Relaxed point defects in SrGa2N4Mg2 (P4/m)

Each is one defect in a periodic cell, named by the atoms that it adds and removes. Nearby atoms may have rearranged, and its site needn't be the most stable one. Unless it was free, the lattice is the bulk crystal's, which may come from another functional.

One Ga vacancy (Ga15Mg16N32Sr8, net moment 1 μB), relaxed in r2SCAN:
71
Lattice="0 8.3182 -6.6611 8.3182 0 -6.6611 0 -8.3182 -6.6611" pbc="T T T"
Sr 8.245 0.06 -16.679
N 7.351 -2.162 -14.979
Mg 5.488 -1.032 -14.99
N 6.173 0.909 -14.998
Mg 7.23 2.787 -14.965
N 6.297 -4.846 -13.322
Ga 6.598 -2.961 -13.322
N 4.829 -2.032 -13.322
Ga 2.961 -1.682 -13.322
Sr 8.189 0.095 -13.322
Ga 5.182 1.575 -13.322
N 6.182 3.483 -13.322
Ga 6.651 5.345 -13.322
N 6.105 -7.408 -11.663
Sr 4.136 -4.183 -11.669
Mg 1.035 -2.771 -11.674
N 7.351 -2.162 -11.665
Mg 5.488 -1.032 -11.654
N 2.204 -0.913 -11.665
Mg 2.695 1.106 -11.67
Mg 7.23 2.787 -11.679
N 7.377 6.106 -11.656
Mg 5.563 7.267 -11.658
Mg 7.303 -5.525 -11.649
N 6.173 0.909 -11.646
Sr 4.246 4.185 -11.56
N 0.818 1.959 -11.444
Ga 5.36 -6.647 -9.994
Ga 1.599 -5.373 -9.971
N 6.281 -4.828 -9.994
N 1.993 -3.474 -9.973
Ga 6.627 -2.957 -10.009
N 4.823 -2.018 -9.977
Ga 2.958 -1.68 -10.018
Sr 8.245 0.06 -9.965
Ga 5.36 1.671 -9.988
N 3.489 2.052 -10.033
Ga 1.599 2.945 -10.012
N 6.281 3.49 -9.989
N 1.993 4.845 -10.009
Ga 6.627 5.361 -9.973
N 4.823 6.301 -10.005
Ga 2.958 6.638 -9.965
N 3.489 -6.266 -9.949
N 0.818 -6.359 -8.538
Sr 4.246 -4.133 -8.423
Mg 0.957 -2.679 -8.443
Mg 2.741 1.094 -8.377
Mg 2.695 -7.212 -8.313
N 7.377 -2.213 -8.326
Mg 5.563 -1.051 -8.324
N 2.16 -0.922 -8.308
N 6.105 0.91 -8.32
N 0.895 2.209 -8.287
Mg 7.303 2.793 -8.333
Sr 4.136 4.135 -8.314
Mg 1.035 5.547 -8.308
N 2.204 7.405 -8.318
Sr 0.084 -8.049 -6.661
N 2.365 -4.444 -6.661
N 1.472 -3.676 -6.661
N 4.772 -2.021 -6.661
Ga 3.08 -1.263 -6.661
Ga 5.356 1.678 -6.661
N 3.464 1.961 -6.661
Ga 1.658 2.961 -6.661
N 2.03 4.834 -6.661
N 2.16 -0.922 -5.013
N 0.895 2.209 -5.034
Mg 0.957 -2.679 -4.879
Mg 2.741 1.094 -4.945
